Relaxed surfaces of Sc4O5 (I4/m)

Miller indices refer to the conventional cell with roughly a = 7.0 Å, c = 4.4 Å. A slab's termination, or an adsorbate's site, needn't be the most stable one. Unless it was free, the lattice is the bulk crystal's, which may come from another functional.

A (001) slab with H added as an adsorbate (1 H, 20 O and 16 Sc atoms), relaxed in RPBE with the first 18 atoms held:
37
Lattice="7.0568 0 0 0 7.0568 0 0 0 21.496" pbc="T T F"
O 0 0 5.958
O 4.29 1.221 6.193
O 1.221 2.767 6.193
O 5.836 4.29 6.193
O 2.767 5.836 6.193
Sc 2.115 0.805 6.275
Sc 6.252 2.115 6.275
Sc 0.805 4.942 6.275
Sc 4.942 6.252 6.275
O 2.194 0.727 8.347
O 6.329 2.194 8.347
O 0.727 4.862 8.347
O 4.862 6.329 8.347
Sc 4.259 1.473 8.436
Sc 1.473 2.798 8.436
O 3.528 3.528 8.412
Sc 5.584 4.259 8.436
Sc 2.798 5.584 8.436
Sc 2.049 0.758 10.583
Sc 6.329 2.07 10.562
O 1.291 2.764 10.611
Sc 0.753 4.95 10.568
Sc 5.001 6.327 10.562
O 0.003 7.053 10.586
O 4.266 1.332 10.669
O 5.735 4.272 10.655
O 2.787 5.738 10.667
Sc 4.306 1.432 12.746
Sc 5.645 4.346 12.747
Sc 2.737 5.566 12.748
O 2.31 0.771 12.763
O 6.259 2.308 12.768
O 0.778 4.699 12.752
O 4.74 6.298 12.791
O 3.605 3.568 13.006
Sc 1.309 2.654 13.102
H 1.267 2.752 14.968

A (001) slab with H added as an adsorbate (1 H, 20 O and 16 Sc atoms), relaxed in RPBE with the first 18 atoms held:
37
Lattice="7.0568 0 0 0 7.0568 0 0 0 21.496" pbc="T T F"
O 0 0 5.958
O 4.29 1.221 6.193
O 1.221 2.767 6.193
O 5.836 4.29 6.193
O 2.767 5.836 6.193
Sc 2.115 0.805 6.275
Sc 6.252 2.115 6.275
Sc 0.805 4.942 6.275
Sc 4.942 6.252 6.275
O 2.194 0.727 8.347
O 6.329 2.194 8.347
O 0.727 4.862 8.347
O 4.862 6.329 8.347
Sc 4.259 1.473 8.436
Sc 1.473 2.798 8.436
O 3.528 3.528 8.412
Sc 5.584 4.259 8.436
Sc 2.798 5.584 8.436
Sc 6.311 2.069 10.538
Sc 0.748 4.983 10.549
Sc 2.044 0.753 10.585
Sc 5.016 6.307 10.583
O 0.003 7.055 10.566
O 4.25 1.323 10.663
O 1.302 2.77 10.677
O 5.757 4.287 10.681
O 2.807 5.736 10.668
O 6.242 2.261 12.645
O 0.829 4.774 12.648
Sc 4.262 1.495 12.729
Sc 2.803 5.56 12.733
O 2.286 0.803 12.811
O 4.771 6.279 12.808
Sc 1.221 2.704 12.945
Sc 5.773 4.34 12.952
O 3.587 3.553 13.096
H 7.014 3.541 14.547

A (001) slab (20 O and 16 Sc atoms), relaxed in RPBE with the first 18 atoms held:
36
Lattice="7.0568 0 0 0 7.0568 0 0 0 21.496" pbc="T T F"
O 0 0 5.958
O 4.29 1.221 6.193
O 1.221 2.767 6.193
O 5.836 4.29 6.193
O 2.767 5.836 6.193
Sc 2.115 0.805 6.275
Sc 6.252 2.115 6.275
Sc 0.805 4.942 6.275
Sc 4.942 6.252 6.275
O 2.194 0.727 8.347
O 6.329 2.194 8.347
O 0.727 4.862 8.347
O 4.862 6.329 8.347
Sc 4.259 1.473 8.436
Sc 1.473 2.798 8.436
O 3.528 3.528 8.412
Sc 5.584 4.259 8.436
Sc 2.798 5.584 8.436
Sc 2.059 0.731 10.56
Sc 6.324 2.056 10.56
O 1.334 2.798 10.649
O 5.725 4.254 10.646
Sc 0.734 5.001 10.56
Sc 5.003 6.324 10.56
O 0.002 7.055 10.583
O 4.257 1.331 10.651
O 2.803 5.723 10.65
Sc 4.338 1.41 12.723
Sc 1.414 2.719 12.72
Sc 5.646 4.333 12.719
Sc 2.725 5.641 12.722
O 2.308 0.761 12.801
O 6.296 2.306 12.801
O 0.763 4.749 12.799
O 4.754 6.291 12.8
O 3.533 3.527 13.037

A (001) slab (25 O and 20 Sc atoms), relaxed in r2SCAN:
45
Lattice="6.9479 0 0 0 6.9479 0 0 0 23.5658" pbc="T T F"
O 0 0 7.231
Sc 2.075 0.787 7.51
O 4.216 1.211 7.465
Sc 6.161 2.075 7.51
O 1.211 2.732 7.465
O 5.737 4.216 7.465
Sc 0.787 4.873 7.51
O 2.732 5.737 7.465
Sc 4.873 6.161 7.51
O 2.166 0.709 9.579
Sc 4.19 1.457 9.644
O 6.239 2.166 9.579
Sc 1.457 2.757 9.644
O 3.474 3.474 9.619
Sc 5.491 4.19 9.644
O 0.709 4.782 9.579
Sc 2.757 5.491 9.644
O 4.782 6.239 9.579
O 0 0 11.783
Sc 2.031 0.746 11.783
O 4.185 1.283 11.783
Sc 6.202 2.031 11.783
O 1.283 2.763 11.783
O 5.665 4.185 11.783
Sc 0.746 4.916 11.783
O 2.763 5.665 11.783
Sc 4.916 6.202 11.783
Sc 4.19 1.457 13.922
Sc 1.457 2.757 13.922
O 3.474 3.474 13.947
Sc 5.491 4.19 13.922
Sc 2.757 5.491 13.922
O 2.166 0.709 13.987
O 6.239 2.166 13.987
O 0.709 4.782 13.987
O 4.782 6.239 13.987
Sc 2.075 0.787 16.056
O 4.216 1.211 16.101
Sc 6.161 2.075 16.056
O 1.211 2.732 16.101
O 5.737 4.216 16.101
Sc 0.787 4.873 16.056
O 2.732 5.737 16.101
Sc 4.873 6.161 16.056
O 0 0 16.335

A (130) slab (25 O and 20 Sc atoms), relaxed in r2SCAN:
45
Lattice="4.3329 0 0 2.1664 10.9857 0 0 0 23.8978" pbc="T T F"
O 4.333 2.184 7.355
O 2.166 4.376 7.53
Sc 2.166 6.811 7.46
O 2.166 0.16 7.571
Sc 4.333 4.34 7.606
O 4.333 6.464 7.641
Sc 2.166 10.878 7.612
Sc 2.166 2.214 7.699
O 2.166 8.804 7.678
O 2.166 6.566 9.548
Sc 2.166 0.005 9.708
O 2.166 2.178 9.735
O 4.333 4.491 9.707
O 2.166 10.878 9.729
Sc 2.166 4.364 9.754
Sc 4.333 6.654 9.797
Sc 2.166 8.731 9.774
O 4.333 8.799 9.914
Sc 4.333 4.421 11.843
Sc 2.166 2.139 11.896
O 2.166 4.297 11.938
O 4.333 6.591 11.949
O 4.333 10.964 11.878
Sc 4.333 0.058 12.002
O 4.333 2.219 12.019
O 2.166 8.886 11.96
Sc 4.333 8.762 12.054
O 4.333 4.383 13.984
Sc 2.166 4.451 14.123
Sc 4.333 6.529 14.101
Sc 2.166 8.819 14.144
O 4.333 0.019 14.163
Sc 4.333 2.192 14.189
O 2.166 2.305 14.168
O 4.333 8.692 14.19
O 2.166 6.617 14.35
O 2.166 4.379 16.22
Sc 2.166 10.969 16.199
O 4.333 2.037 16.327
Sc 2.166 2.305 16.286
O 4.333 6.719 16.256
Sc 4.333 8.842 16.291
Sc 2.166 6.371 16.438
O 2.166 8.807 16.367
O 2.166 0.014 16.542

A (100) slab (15 O and 12 Sc atoms), relaxed in r2SCAN:
27
Lattice="4.3329 0 0 0 6.9479 0 0 0 24.7467" pbc="T T F"
Sc 0 6.311 7.567
O 2.166 6.428 7.553
O 0 1.234 8.215
Sc 2.166 1.589 8.183
O 2.166 3.396 9.031
Sc 2.166 5.407 9.464
O 0 5.628 9.522
O 2.166 0.721 10.096
Sc 0 0.711 10.394
Sc 2.166 2.707 10.985
O 0 2.732 11.132
O 2.166 4.762 11.606
Sc 0 4.915 11.582
O 0 0 12.373
O 2.166 2.186 13.141
Sc 0 2.033 13.165
O 0 4.216 13.615
Sc 2.166 4.241 13.762
Sc 0 6.237 14.352
O 2.166 6.227 14.651
O 0 1.32 15.225
Sc 2.166 1.541 15.283
O 2.166 3.552 15.716
O 0 5.714 16.532
Sc 2.166 5.359 16.564
O 2.166 0.52 17.194
Sc 0 0.637 17.18

A (101) slab (15 O and 12 Sc atoms), relaxed in r2SCAN:
27
Lattice="5.3694 0 0 0.8741 5.2978 0 0 0 25.1785" pbc="T T F"
O 3.804 4.769 7.621
Sc 5.407 3.66 7.915
O 1.798 2.514 8.34
Sc 3.451 1.202 8.394
O 0.925 5.267 8.895
Sc 2.684 4.149 9.258
O 4.429 2.806 9.567
Sc 0.806 1.631 9.992
O 2.614 0.566 10.368
O 1.887 3.281 11.126
Sc 3.647 2.133 11.516
O 5.451 0.996 11.9
Sc 2.719 4.953 12.209
O 4.495 3.814 12.589
Sc 0.902 2.676 12.97
O 2.665 1.335 13.278
Sc 4.469 0.198 13.662
O 1.734 4.348 14.052
O 5.502 1.765 14.811
Sc 1.941 0.7 15.186
O 4.562 4.823 15.612
Sc 0.937 3.48 15.921
O 2.697 2.362 16.284
Sc 4.665 1.129 16.784
O 1.823 5.115 16.839
Sc 3.584 3.969 17.264
O 5.187 2.86 17.557
